Relaxed structures from a DFT study of an O vacancy holding one H in amorphous Ga-Zn oxide (Ga:Zn = 1:5)

They can include metastable forms and reference structures, such as a clean host or a free molecule. Learned potentials proposed many of the starting structures, and made any amorphous part.

A periodic cell (Ga12HO77Zn60, net moment 1 μB), relaxed in HSE06:
150
Lattice="12.2873 0 0 0 12.2873 0 0 0 12.2873" pbc="T T T"
O 7.277 8.695 0.079
O 0.812 6.186 0.316
Zn 11.363 0.542 0.373
Zn 8.716 0.863 0.373
O 9.779 6.939 0.365
O 5.08 10.917 0.526
O 2.209 3.422 0.552
Zn 2.149 11.964 0.637
Zn 3.86 9.586 0.714
O 4.151 6.318 0.873
O 3.483 1.066 0.973
O 10.201 2.076 1.045
O 0.07 8.778 1.143
Zn 8.637 5.436 1.193
Zn 9.291 10.365 1.328
O 7.844 11.714 1.443
Zn 5.286 4.844 1.47
Zn 1.636 7.463 1.505
Zn 1.342 4.767 1.597
O 10.74 11.592 1.72
Zn 10.741 7.834 1.808
O 6.945 5.984 1.867
Zn 7.328 8.017 1.929
Zn 4.737 12.205 1.851
O 3.023 8.613 2.053
Zn 2.642 2.377 2.212
H 9.783 4.857 2.228
Zn 12.081 10.311 2.322
Zn 4.46 7.286 2.497
O 9.088 8.807 2.464
O 1.404 11.395 2.465
Zn 11.204 2.703 2.601
O 0.727 3.371 2.839
O 4.299 3.608 2.778
O 5.766 8.643 2.783
O 1.941 6.073 3.01
O 5.845 0.935 3.065
Ga 7.351 12.156 3.213
Zn 2.456 9.966 3.31
O 11.063 7.106 3.627
O 4.078 11.058 3.559
Zn 10.318 12.042 3.65
Ga 5.487 2.601 3.792
O 6.958 3.632 3.788
Zn 9.915 5.484 3.825
Zn 6.819 5.588 3.83
O 11.602 1.191 3.889
Zn 3.395 5.063 3.873
Zn 1.065 0.359 3.953
O 8.696 0.778 4.005
O 2.625 1.502 4.004
Ga 5.326 9.786 4.087
O 11.131 10.271 4.119
O 4.949 6.179 4.162
Zn 0.657 6.968 4.18
O 10.213 3.517 4.282
Zn 9.883 8.691 4.259
O 6.907 10.725 4.331
Zn 8.416 2.692 4.498
O 1.443 8.826 4.548
Zn 1.46 3.091 4.616
O 8.392 6.341 4.612
Zn 3.94 0.298 4.819
Ga 11.062 2.265 5.35
O 2.884 4.114 5.525
O 4.577 8.887 5.546
Zn 0.317 10.1 5.481
O 5.081 1.977 5.556
O 0.482 6.109 5.877
Zn 4.916 6.931 5.948
O 1.004 12.009 5.876
Zn 7.607 10.251 6.045
O 0.299 2.787 6.089
Zn 2.591 8.448 6.071
O 9.054 8.855 6.093
O 10.379 0.858 6.394
Zn 8.146 6.896 6.407
O 8.388 2.8 6.503
O 4.348 11.632 6.53
Ga 3.879 2.954 6.605
Zn 11.212 6.292 6.729
Zn 1.923 5.308 6.845
O 3.181 6.84 7.005
O 7.532 12.008 6.974
Zn 5.756 0.588 7.058
O 11.51 10.488 7.085
Ga 11.861 12.273 7.053
Ga 8.707 1.11 7.18
O 6.389 6.609 7.165
O 1.909 9.728 7.323
Zn 4.762 9.873 7.286
Zn 2.487 11.67 7.259
O 2.884 1.642 7.443
O 9.533 5.814 7.438
Ga 10.144 9.373 7.493
O 6.679 9.429 7.628
Zn 1.094 2.359 7.785
Ga 8.976 3.998 7.832
O 11.273 7.982 7.939
O 4.436 4.027 7.961
Zn 5.971 5.036 8.326
O 10.54 3.309 8.396
O 1.355 4.217 8.394
O 12.27 0.862 8.618
Zn 0.53 9.187 8.576
Zn 6.132 7.882 8.779
Zn 7.529 10.636 8.79
O 5.661 1.099 8.923
Zn 3.177 7.402 8.879
O 9.425 10.256 8.908
O 8.704 1.234 8.993
O 7.613 4.263 9.012
O 4.379 8.947 9.012
Zn 3.748 1.112 9.238
Zn 10.317 6.841 9.193
Zn 11.927 4.242 9.329
O 2.658 11.746 9.268
Zn 3.079 4.102 9.382
Zn 10.566 1.681 9.628
Ga 7.157 0.837 9.97
O 5.968 6.352 9.984
O 8.695 7.403 9.969
O 1.62 8.323 10.021
Zn 3.088 10.004 10.032
O 3.082 5.895 10.137
O 11.744 6 10.142
Zn 0.906 12.093 10.056
O 12.098 10.406 10.151
Zn 7.818 5.711 10.312
O 2.915 2.438 10.375
Ga 10.292 10.828 10.44
O 7.219 11.352 10.468
Zn 1.34 6.48 10.73
O 11.709 2.923 10.816
O 10.143 0.246 11.105
Zn 4.639 5.971 11.357
Zn 1.194 2.492 11.492
Zn 6.992 3.443 11.485
O 7.316 1.626 11.601
Ga 8.836 8.2 11.604
Zn 0.673 9.357 11.624
O 8.555 4.51 11.754
O 9.843 9.71 11.814
O 0.801 0.575 11.854
O 2.403 10.281 11.876
Zn 10.305 3.515 12.039
O 5.267 3.989 11.963
Zn 11.271 5.83 12.042
Zn 3.886 2.643 12.078
Zn 6.789 10.573 12.165

A periodic cell (Ga12HO77Zn60, charge -1), relaxed in r2SCAN:
150
Lattice="12.2873 0 0 0 12.2873 0 0 0 12.2873" pbc="T T T"
O 7.261 8.684 0.066
Zn 8.715 0.865 0.346
O 0.868 6.246 0.28
O 9.782 6.936 0.348
Zn 11.369 0.527 0.382
O 2.187 3.428 0.54
O 5.086 10.942 0.504
Zn 3.881 9.601 0.735
Zn 2.151 11.952 0.652
O 4.117 6.347 0.863
O 3.471 1.072 0.985
O 10.188 2.031 1.06
Zn 8.627 5.449 1.157
O 0.093 8.775 1.155
Zn 9.307 10.356 1.327
O 7.849 11.701 1.431
Zn 1.224 4.761 1.549
Zn 5.255 4.859 1.471
Zn 1.732 7.448 1.467
O 10.755 11.574 1.734
O 6.906 6.002 1.849
Zn 10.763 7.816 1.78
Zn 4.74 12.216 1.847
Zn 7.354 8.011 1.921
O 3.058 8.626 2.085
Zn 2.614 2.396 2.209
Zn 12.091 10.287 2.336
H 9.521 4.828 2.352
Zn 4.507 7.293 2.488
O 9.099 8.799 2.462
O 1.405 11.4 2.474
Zn 11.208 2.7 2.591
O 0.737 3.357 2.847
O 4.288 3.614 2.773
O 5.796 8.667 2.771
O 5.858 0.954 3.044
O 1.918 6.046 2.986
Ga 7.362 12.164 3.197
Zn 2.455 9.978 3.327
O 11.059 7.093 3.617
O 4.085 11.072 3.553
Zn 10.322 12.03 3.658
Ga 5.483 2.611 3.793
O 6.954 3.65 3.804
Zn 9.886 5.5 3.83
Zn 6.825 5.605 3.811
O 11.597 1.192 3.897
Zn 3.371 5.075 3.854
Zn 1.063 0.368 3.953
O 8.708 0.787 3.996
O 2.629 1.509 4.006
O 4.942 6.183 4.149
Zn 0.656 6.958 4.148
Ga 5.336 9.795 4.087
O 11.137 10.261 4.134
O 10.229 3.531 4.289
Zn 9.885 8.675 4.257
O 6.914 10.744 4.336
Zn 8.429 2.701 4.473
O 1.445 8.812 4.535
Zn 1.469 3.102 4.623
O 8.371 6.397 4.608
Zn 3.924 0.299 4.825
Ga 11.065 2.275 5.365
O 2.891 4.126 5.529
O 4.58 8.886 5.538
Zn 0.332 10.085 5.492
O 5.078 1.969 5.558
O 0.517 6.156 5.887
Zn 4.933 6.928 5.935
O 1.01 12.008 5.866
Zn 7.624 10.258 6.042
O 0.315 2.788 6.1
Zn 2.587 8.416 6.058
O 9.057 8.858 6.091
O 10.378 0.85 6.394
Zn 8.144 6.92 6.416
O 8.389 2.8 6.478
O 4.35 11.627 6.524
Ga 3.871 2.949 6.612
Zn 11.231 6.287 6.726
Zn 1.931 5.309 6.864
Zn 5.76 0.587 7.044
O 3.205 6.834 7.003
O 7.532 12.009 6.975
O 11.523 10.479 7.095
Ga 11.868 12.269 7.053
Ga 8.706 1.118 7.183
O 6.388 6.615 7.166
O 1.909 9.727 7.287
Zn 4.756 9.868 7.282
Zn 2.486 11.672 7.254
O 2.867 1.632 7.444
O 9.544 5.833 7.409
Ga 10.147 9.364 7.502
O 6.684 9.425 7.614
Zn 1.075 2.365 7.82
Ga 8.99 4.014 7.799
O 4.426 4.022 7.974
O 11.282 7.978 7.955
Zn 5.963 5.035 8.32
O 10.558 3.309 8.351
O 1.354 4.225 8.406
O 12.273 0.851 8.622
Zn 0.541 9.19 8.566
Zn 6.164 7.882 8.79
Zn 7.509 10.621 8.8
O 5.651 1.095 8.909
Zn 3.21 7.401 8.874
O 9.416 10.27 8.901
O 8.693 1.254 9.004
O 7.62 4.287 8.961
O 4.398 8.958 9.012
Zn 3.745 1.1 9.237
Zn 10.313 6.83 9.214
O 2.659 11.73 9.267
Zn 3.075 4.099 9.406
Zn 11.906 4.245 9.354
Zn 10.544 1.69 9.64
O 8.659 7.407 9.929
Ga 7.141 0.846 9.975
O 5.963 6.349 9.98
O 1.651 8.344 9.996
O 3.09 5.899 10.129
Zn 3.095 9.991 10.051
Zn 0.906 12.089 10.061
O 11.747 6.009 10.151
O 12.104 10.394 10.157
Zn 7.816 5.681 10.325
O 2.915 2.423 10.374
Ga 10.292 10.822 10.441
O 7.221 11.353 10.471
Zn 1.331 6.495 10.687
O 11.72 2.85 10.766
O 10.129 0.237 11.117
Zn 4.641 5.99 11.357
Zn 1.183 2.485 11.482
O 7.251 1.6 11.631
Zn 6.986 3.436 11.588
Ga 8.827 8.179 11.586
Zn 0.675 9.336 11.635
O 8.526 4.508 11.747
O 9.834 9.698 11.81
O 0.806 0.555 11.863
O 2.407 10.27 11.893
O 5.236 3.994 11.972
Zn 3.875 2.637 12.086
Zn 11.311 5.729 12.103
Zn 10.484 3.558 12.184
Zn 6.809 10.571 12.177

A periodic cell (Ga12HO77Zn60, charge -1), relaxed in HSE06:
150
Lattice="12.2873 0 0 0 12.2873 0 0 0 12.2873" pbc="T T T"
O 7.271 8.701 0.071
Zn 8.717 0.87 0.349
O 0.88 6.27 0.272
Zn 11.366 0.514 0.368
O 9.781 6.947 0.354
O 2.178 3.428 0.538
O 5.089 10.93 0.54
Zn 2.153 11.944 0.649
Zn 3.883 9.583 0.724
O 4.146 6.371 0.86
O 3.463 1.072 0.99
O 10.202 2.009 1.068
Zn 8.629 5.447 1.142
O 0.096 8.778 1.162
Zn 9.301 10.355 1.314
O 7.854 11.707 1.436
Zn 1.194 4.756 1.531
Zn 5.259 4.871 1.47
Zn 1.739 7.442 1.486
O 10.758 11.56 1.723
Zn 10.764 7.819 1.782
O 6.913 6.006 1.862
Zn 7.354 8.016 1.92
Zn 4.733 12.225 1.855
O 3.069 8.624 2.092
Zn 2.61 2.403 2.211
Zn 12.094 10.29 2.339
H 9.507 4.798 2.356
Zn 4.522 7.299 2.497
O 9.104 8.805 2.459
O 1.411 11.391 2.479
Zn 11.209 2.711 2.605
O 0.751 3.345 2.849
O 4.289 3.614 2.775
O 5.81 8.663 2.8
O 5.861 0.957 3.045
O 1.899 6.039 2.983
Ga 7.36 12.166 3.196
Zn 2.465 9.971 3.327
O 11.053 7.094 3.621
O 4.087 11.072 3.566
Zn 10.325 12.04 3.632
Ga 5.478 2.611 3.79
O 6.947 3.642 3.812
Zn 3.362 5.073 3.845
Zn 9.873 5.504 3.822
Zn 6.822 5.596 3.813
O 11.603 1.188 3.897
Zn 1.067 0.365 3.952
O 8.706 0.783 3.99
O 2.631 1.502 4.011
Ga 5.337 9.802 4.091
O 11.133 10.267 4.131
O 4.932 6.177 4.151
Zn 0.649 6.955 4.158
O 10.229 3.521 4.292
Zn 9.886 8.684 4.251
O 6.909 10.755 4.34
Zn 8.427 2.7 4.474
O 1.443 8.817 4.543
Zn 1.467 3.085 4.63
O 8.364 6.383 4.62
Zn 3.93 0.301 4.833
Ga 11.059 2.261 5.359
O 2.886 4.122 5.522
O 4.576 8.896 5.539
Zn 0.322 10.091 5.48
O 5.076 1.976 5.555
O 0.509 6.15 5.89
Zn 4.919 6.936 5.931
O 1.012 11.998 5.867
Zn 7.622 10.265 6.043
O 0.305 2.768 6.095
Zn 2.584 8.431 6.067
O 9.062 8.869 6.091
O 10.378 0.845 6.396
Zn 8.145 6.911 6.42
O 8.406 2.798 6.48
O 4.35 11.633 6.537
Ga 3.869 2.953 6.603
Zn 11.237 6.31 6.745
Zn 1.929 5.305 6.855
Zn 5.761 0.596 7.049
O 3.195 6.838 7
O 7.538 12.02 6.976
Ga 11.867 12.264 7.043
O 11.523 10.477 7.089
Ga 8.713 1.124 7.188
O 6.38 6.629 7.157
O 1.915 9.725 7.311
Zn 4.768 9.869 7.283
Zn 2.486 11.666 7.261
O 2.872 1.642 7.44
O 9.55 5.833 7.414
Ga 10.148 9.372 7.497
O 6.69 9.438 7.62
Zn 1.075 2.362 7.809
Ga 8.995 4.017 7.798
O 4.427 4.026 7.955
O 11.27 7.987 7.962
Zn 5.962 5.044 8.307
O 10.553 3.31 8.358
O 1.346 4.219 8.4
O 12.276 0.838 8.606
Zn 0.534 9.188 8.573
Zn 6.156 7.887 8.783
Zn 7.533 10.651 8.783
O 5.654 1.108 8.91
O 7.619 4.3 8.937
Zn 3.207 7.4 8.873
O 9.429 10.277 8.897
O 8.688 1.249 9.004
O 4.397 8.953 9.01
Zn 3.744 1.105 9.23
Zn 10.308 6.833 9.222
O 2.658 11.736 9.27
Zn 3.071 4.096 9.383
Zn 11.904 4.233 9.372
Zn 10.544 1.687 9.636
O 8.661 7.408 9.944
Ga 7.137 0.851 9.974
O 5.951 6.351 9.969
O 1.649 8.341 9.997
Zn 3.085 9.991 10.033
O 3.085 5.893 10.12
O 11.746 6.006 10.142
Zn 0.9 12.085 10.054
O 12.105 10.389 10.162
Zn 7.8 5.684 10.313
O 2.926 2.428 10.372
Ga 10.299 10.814 10.439
O 7.188 11.358 10.455
Zn 1.33 6.491 10.684
O 11.736 2.819 10.756
O 10.127 0.223 11.11
Zn 4.631 5.974 11.349
Zn 1.196 2.465 11.478
O 7.255 1.596 11.629
Zn 6.983 3.426 11.611
Ga 8.827 8.18 11.595
Zn 0.686 9.332 11.64
O 8.484 4.532 11.74
O 9.831 9.696 11.8
O 0.809 0.538 11.861
O 2.421 10.258 11.889
O 5.233 3.992 11.986
Zn 3.864 2.645 12.092
Zn 11.316 5.735 12.108
Zn 10.566 3.545 12.23
Zn 6.796 10.584 12.167

A periodic cell (Ga12HO77Zn60, charge +1), relaxed in r2SCAN:
150
Lattice="12.2873 0 0 0 12.2873 0 0 0 12.2873" pbc="T T T"
O 7.255 8.681 0.088
O 0.778 6.107 0.32
Zn 11.37 0.538 0.394
Zn 8.689 0.884 0.404
O 9.742 6.961 0.393
O 5.059 10.926 0.477
O 2.288 3.435 0.567
Zn 2.164 11.977 0.628
Zn 3.854 9.591 0.723
O 3.519 1.064 0.946
O 4.144 6.234 0.882
O 10.192 2.101 1.031
O 0.046 8.751 1.12
Zn 8.665 5.379 1.223
Zn 5.348 4.788 1.435
Zn 9.277 10.387 1.359
O 7.825 11.733 1.448
Zn 1.589 7.444 1.502
Zn 1.424 4.75 1.632
O 10.735 11.604 1.74
Zn 4.748 12.185 1.844
O 6.983 5.955 1.855
Zn 10.708 7.877 1.855
Zn 7.324 7.99 1.939
O 2.996 8.583 2.016
H 9.939 4.873 2.126
Zn 2.696 2.358 2.208
Zn 12.081 10.305 2.314
O 1.403 11.392 2.444
Zn 4.435 7.25 2.471
O 9.059 8.822 2.489
Zn 11.213 2.679 2.581
O 5.732 8.627 2.734
O 0.715 3.37 2.831
O 4.331 3.6 2.77
O 1.961 6.077 3.019
O 5.823 0.906 3.099
Ga 7.349 12.149 3.241
Zn 2.447 9.949 3.289
O 4.072 11.034 3.534
O 11.064 7.105 3.629
Zn 10.317 12.022 3.692
Ga 5.506 2.595 3.806
O 6.983 3.627 3.779
Zn 9.96 5.46 3.815
Zn 6.829 5.581 3.832
Zn 1.074 0.348 3.945
O 11.606 1.182 3.881
Zn 3.424 5.048 3.871
O 8.698 0.773 4.038
O 2.634 1.5 3.994
Ga 5.322 9.755 4.069
O 11.144 10.256 4.122
O 4.971 6.175 4.158
Zn 0.661 6.966 4.184
O 10.211 3.518 4.261
Zn 9.877 8.691 4.287
O 6.914 10.685 4.318
Zn 8.423 2.692 4.526
O 1.444 8.813 4.531
Zn 1.467 3.095 4.602
O 8.425 6.319 4.592
Zn 3.958 0.287 4.791
Ga 11.081 2.274 5.334
O 2.888 4.113 5.525
O 4.584 8.867 5.543
Zn 0.34 10.093 5.506
O 5.094 1.972 5.569
O 0.452 6.072 5.863
Zn 4.923 6.91 5.947
O 0.997 12.032 5.879
Zn 7.592 10.234 6.047
O 0.301 2.831 6.096
Zn 2.601 8.435 6.052
O 9.034 8.83 6.101
O 10.384 0.886 6.397
Zn 8.144 6.879 6.387
O 8.37 2.816 6.538
O 4.34 11.631 6.51
Ga 3.885 2.95 6.61
Zn 11.172 6.226 6.707
Zn 1.91 5.304 6.837
O 3.178 6.828 6.997
O 7.518 11.991 6.961
Zn 5.748 0.58 7.064
O 11.494 10.499 7.088
Ga 11.858 12.285 7.068
Ga 8.694 1.093 7.161
O 6.399 6.589 7.173
Zn 2.482 11.681 7.244
O 1.876 9.729 7.275
Zn 4.74 9.882 7.271
O 2.883 1.639 7.454
O 9.499 5.778 7.474
Ga 10.138 9.367 7.494
O 6.659 9.427 7.631
Zn 1.103 2.365 7.784
Ga 8.94 3.966 7.906
O 11.28 7.964 7.899
O 4.441 4.015 7.981
O 1.359 4.227 8.406
Zn 5.946 5.055 8.351
O 10.504 3.322 8.538
O 12.263 0.892 8.641
Zn 0.532 9.181 8.565
Zn 6.108 7.898 8.767
Zn 7.507 10.604 8.816
O 5.663 1.068 8.941
Zn 3.161 7.401 8.867
O 9.412 10.241 8.918
O 8.706 1.221 8.978
O 4.352 8.956 8.995
O 7.563 4.224 9.134
Zn 3.749 1.1 9.25
Zn 10.32 6.844 9.15
O 2.651 11.737 9.255
Zn 3.086 4.09 9.399
Zn 11.96 4.248 9.353
Zn 10.57 1.655 9.636
Ga 7.177 0.81 9.976
O 5.978 6.385 9.988
O 8.726 7.444 9.965
O 1.602 8.301 10.023
O 3.105 5.892 10.134
O 11.736 6.018 10.15
Zn 3.102 10.011 10.051
O 12.097 10.41 10.138
Zn 0.914 12.098 10.065
Zn 7.828 5.796 10.326
O 2.916 2.431 10.387
Ga 10.288 10.844 10.436
O 7.286 11.335 10.507
Zn 1.375 6.455 10.738
O 11.741 3.061 10.939
O 10.176 0.279 11.097
Zn 7.025 3.493 11.143
Zn 4.657 5.963 11.364
Zn 1.225 2.511 11.542
O 7.39 1.701 11.555
Ga 8.822 8.251 11.6
Zn 0.666 9.364 11.61
O 8.634 4.548 11.727
O 9.848 9.742 11.84
O 0.801 0.6 11.857
Zn 10.139 3.389 11.879
O 5.345 3.99 11.887
O 2.386 10.29 11.871
Zn 11.273 6.161 11.987
Zn 3.959 2.646 12.059
Zn 6.787 10.561 12.189

A periodic cell (Ga12HO77Zn60, charge +1), relaxed in HSE06:
150
Lattice="12.2873 0 0 0 12.2873 0 0 0 12.2873" pbc="T T T"
O 7.272 8.69 0.092
O 0.785 6.115 0.32
Zn 11.354 0.537 0.377
Zn 8.665 0.897 0.435
O 9.756 6.96 0.394
O 5.067 10.91 0.509
O 2.282 3.43 0.573
Zn 2.159 11.977 0.625
Zn 3.849 9.581 0.707
O 3.517 1.061 0.947
O 4.172 6.251 0.88
O 10.182 2.094 1.038
O 0.049 8.751 1.123
Zn 8.66 5.384 1.209
Zn 9.273 10.387 1.349
Zn 5.352 4.795 1.433
Zn 1.59 7.445 1.518
O 7.825 11.734 1.462
Zn 1.414 4.749 1.631
O 10.734 11.6 1.729
Zn 4.745 12.189 1.849
O 6.991 5.956 1.867
Zn 10.71 7.872 1.861
Zn 7.323 7.998 1.94
O 3.004 8.584 2.018
H 9.956 4.866 2.113
Zn 2.703 2.358 2.209
Zn 12.081 10.311 2.31
O 1.406 11.384 2.447
Zn 4.444 7.257 2.478
O 9.067 8.825 2.485
Zn 11.202 2.688 2.592
O 0.709 3.371 2.828
O 4.333 3.599 2.772
O 5.745 8.62 2.764
O 1.955 6.076 3.019
O 5.827 0.908 3.1
Ga 7.344 12.148 3.249
Zn 2.454 9.944 3.288
O 4.074 11.034 3.547
O 11.063 7.104 3.635
Zn 10.319 12.03 3.672
Ga 5.503 2.593 3.803
O 6.978 3.617 3.782
Zn 9.96 5.458 3.819
Zn 6.827 5.571 3.835
Zn 1.074 0.347 3.942
O 11.607 1.182 3.878
Zn 3.425 5.048 3.871
O 8.695 0.767 4.039
O 2.63 1.497 3.994
Ga 5.321 9.761 4.075
O 11.142 10.26 4.116
O 4.968 6.17 4.163
Zn 0.661 6.964 4.197
O 10.206 3.508 4.267
Zn 9.88 8.699 4.282
O 6.906 10.692 4.326
Zn 8.417 2.69 4.534
O 1.444 8.816 4.539
Zn 1.46 3.089 4.6
O 8.424 6.298 4.605
Zn 3.96 0.29 4.798
Ga 11.077 2.263 5.329
O 2.884 4.108 5.519
O 4.581 8.874 5.547
Zn 0.332 10.098 5.496
O 5.09 1.978 5.564
O 0.44 6.054 5.861
Zn 4.911 6.915 5.948
O 0.997 12.025 5.878
Zn 7.591 10.234 6.048
O 0.294 2.812 6.087
Zn 2.601 8.45 6.061
O 9.04 8.835 6.1
O 10.383 0.884 6.399
Zn 8.145 6.869 6.391
O 8.377 2.814 6.547
O 4.34 11.635 6.521
Ga 3.885 2.955 6.601
Zn 11.175 6.252 6.718
Zn 1.905 5.301 6.83
O 3.166 6.831 6.996
O 7.521 11.997 6.963
Zn 5.746 0.586 7.07
O 11.491 10.5 7.079
Ga 11.857 12.28 7.057
Ga 8.697 1.094 7.163
O 6.394 6.595 7.169
Zn 2.482 11.675 7.249
O 1.879 9.729 7.296
Zn 4.755 9.883 7.273
O 2.89 1.649 7.449
O 9.503 5.774 7.483
Ga 10.139 9.373 7.489
O 6.666 9.435 7.637
Zn 1.105 2.362 7.769
Ga 8.943 3.965 7.911
O 11.272 7.97 7.901
O 4.444 4.02 7.965
Zn 5.95 5.059 8.347
O 1.349 4.22 8.402
O 10.497 3.321 8.548
O 12.264 0.882 8.625
Zn 0.528 9.179 8.572
Zn 6.104 7.9 8.763
Zn 7.532 10.633 8.794
O 5.665 1.08 8.944
Zn 3.159 7.402 8.866
O 9.425 10.242 8.915
O 8.702 1.21 8.974
O 4.354 8.951 8.995
O 7.565 4.226 9.13
Zn 3.747 1.11 9.245
Zn 10.32 6.845 9.153
O 2.649 11.747 9.257
Zn 3.082 4.089 9.375
Zn 11.957 4.239 9.366
Zn 10.574 1.643 9.619
Ga 7.175 0.813 9.975
O 5.98 6.384 9.984
O 8.74 7.441 9.985
O 1.601 8.297 10.027
Zn 3.097 10.017 10.032
O 3.106 5.887 10.128
O 11.739 6.017 10.145
O 12.1 10.407 10.139
Zn 0.908 12.099 10.061
Zn 7.827 5.799 10.316
O 2.917 2.439 10.386
Ga 10.296 10.839 10.433
O 7.253 11.339 10.489
Zn 1.382 6.452 10.739
O 11.736 3.063 10.952
O 10.181 0.271 11.079
Zn 7.025 3.493 11.146
Zn 4.653 5.949 11.357
O 7.401 1.704 11.548
Zn 1.226 2.504 11.543
Ga 8.834 8.249 11.612
Zn 0.678 9.365 11.61
O 8.635 4.549 11.721
O 9.849 9.743 11.832
O 0.795 0.596 11.856
Zn 10.124 3.368 11.881
O 5.348 3.987 11.894
O 2.396 10.29 11.863
Zn 11.287 6.17 11.979
Zn 3.948 2.652 12.059
Zn 6.775 10.56 12.17

A periodic cell (Ga12HO77Zn60, charge +1), relaxed in r2SCAN:
150
Lattice="12.2873 0 0 0 12.2873 0 0 0 12.2873" pbc="T T T"
O 7.245 8.612 0.071
Zn 10.688 3.523 0.221
Zn 8.659 0.934 0.317
O 9.778 6.987 0.321
Zn 11.368 0.432 0.435
O 0.845 6.167 0.368
O 5.092 10.901 0.483
O 2.312 3.418 0.586
Zn 3.871 9.576 0.699
Zn 2.176 11.94 0.676
Zn 8.905 5.249 0.932
O 4.326 6.194 0.9
O 3.53 1.046 0.955
O 10.212 1.935 1.142
O 0.076 8.774 1.152
Zn 5.529 4.744 1.367
Zn 9.282 10.376 1.363
O 7.843 11.752 1.416
Zn 1.607 7.484 1.545
Zn 1.452 4.761 1.624
O 7.277 5.773 1.788
Zn 10.732 7.846 1.792
O 10.773 11.513 1.803
Zn 4.793 12.185 1.822
Zn 7.424 7.855 1.89
O 3.073 8.561 2.03
Zn 2.724 2.352 2.228
Zn 12.122 10.253 2.412
Zn 4.488 7.224 2.476
O 9.101 8.791 2.474
O 1.437 11.37 2.504
Zn 11.287 2.611 2.624
O 4.395 3.576 2.728
O 0.759 3.357 2.836
O 5.869 8.512 2.767
O 2.016 6.063 3.034
O 5.839 0.894 3.125
Ga 7.383 12.149 3.211
Zn 2.509 9.923 3.314
O 4.144 10.998 3.492
O 11.095 7.038 3.574
Zn 10.345 11.98 3.72
Ga 5.526 2.594 3.818
O 7.012 3.608 3.829
Zn 3.478 5.003 3.831
Zn 6.936 5.554 3.776
O 11.619 1.163 3.937
Zn 1.097 0.331 3.991
O 8.735 0.758 4.027
O 2.647 1.498 4.018
Ga 5.401 9.717 4.01
Zn 10.102 5.463 4.098
O 5.053 6.105 4.114
O 10.24 3.539 4.194
Zn 0.693 6.939 4.178
O 11.16 10.215 4.203
Zn 9.877 8.661 4.27
O 6.971 10.672 4.277
Zn 8.459 2.65 4.486
O 1.45 8.793 4.51
Zn 1.431 3.09 4.628
O 8.483 6.341 4.6
Zn 4.003 0.266 4.728
Ga 11.039 2.261 5.356
O 2.861 4.116 5.501
O 4.575 8.872 5.478
O 5.087 1.995 5.581
Zn 0.373 10.079 5.562
Zn 4.916 6.931 5.844
O 0.432 6.091 5.88
O 0.961 12.053 5.918
Zn 2.592 8.398 6.041
Zn 7.625 10.292 6.033
O 0.226 2.9 6.123
O 9.04 8.842 6.109
O 10.383 0.848 6.409
Zn 8.154 6.927 6.388
O 8.575 2.836 6.509
O 4.31 11.668 6.475
Ga 3.815 2.92 6.586
Zn 1.896 5.292 6.844
Zn 11.2 6.298 6.809
O 7.5 12.057 6.885
Zn 5.737 0.598 7.041
O 3.195 6.807 6.982
O 6.377 6.646 7.096
Ga 11.836 12.27 7.128
Ga 8.708 1.095 7.184
O 1.845 9.733 7.206
Zn 4.688 9.917 7.191
O 11.512 10.477 7.167
Zn 2.462 11.715 7.229
O 2.81 1.63 7.448
O 9.487 5.81 7.477
Ga 10.123 9.36 7.525
O 6.621 9.488 7.57
Zn 1.039 2.374 7.803
Ga 8.883 4.035 7.902
O 4.302 3.997 7.974
O 11.256 7.964 7.984
Zn 5.752 5.127 8.171
O 1.263 4.234 8.423
Zn 5.984 7.965 8.642
Zn 0.52 9.233 8.561
O 12.184 0.94 8.679
O 5.631 1.06 8.926
O 7.357 4.283 8.944
Zn 3.137 7.391 8.868
O 4.274 9.005 8.909
O 9.382 10.297 8.899
Zn 7.464 10.517 8.865
O 8.679 1.2 8.992
O 10.227 3.529 8.999
Zn 3.718 1.092 9.234
O 2.592 11.743 9.241
Zn 10.325 6.829 9.278
Zn 2.985 4.087 9.431
Zn 11.941 4.236 9.501
Zn 10.48 1.732 9.809
O 5.732 6.456 9.837
O 8.67 7.533 9.875
Ga 7.138 0.764 9.966
O 1.597 8.353 9.995
Zn 3.048 10.017 10.037
O 2.993 5.897 10.143
Zn 7.568 5.988 10.055
Zn 0.869 12.132 10.075
O 12.067 10.433 10.163
O 11.703 6.016 10.283
O 2.913 2.409 10.395
Ga 10.252 10.857 10.436
O 7.244 11.304 10.52
Zn 6.858 3.457 10.8
H 9.106 4.349 10.785
Zn 1.286 6.546 10.769
O 11.787 2.946 11.026
O 10.123 0.266 11.154
O 8.387 4.695 11.348
Zn 4.557 5.923 11.338
O 7.324 1.75 11.494
Zn 1.274 2.433 11.58
Ga 8.825 8.229 11.57
Zn 0.638 9.394 11.635
O 5.319 3.991 11.796
O 9.8 9.754 11.826
O 0.802 0.53 11.907
O 2.394 10.27 11.886
Zn 3.974 2.631 12.071
Zn 11.286 5.792 12.197
Zn 6.821 10.502 12.222
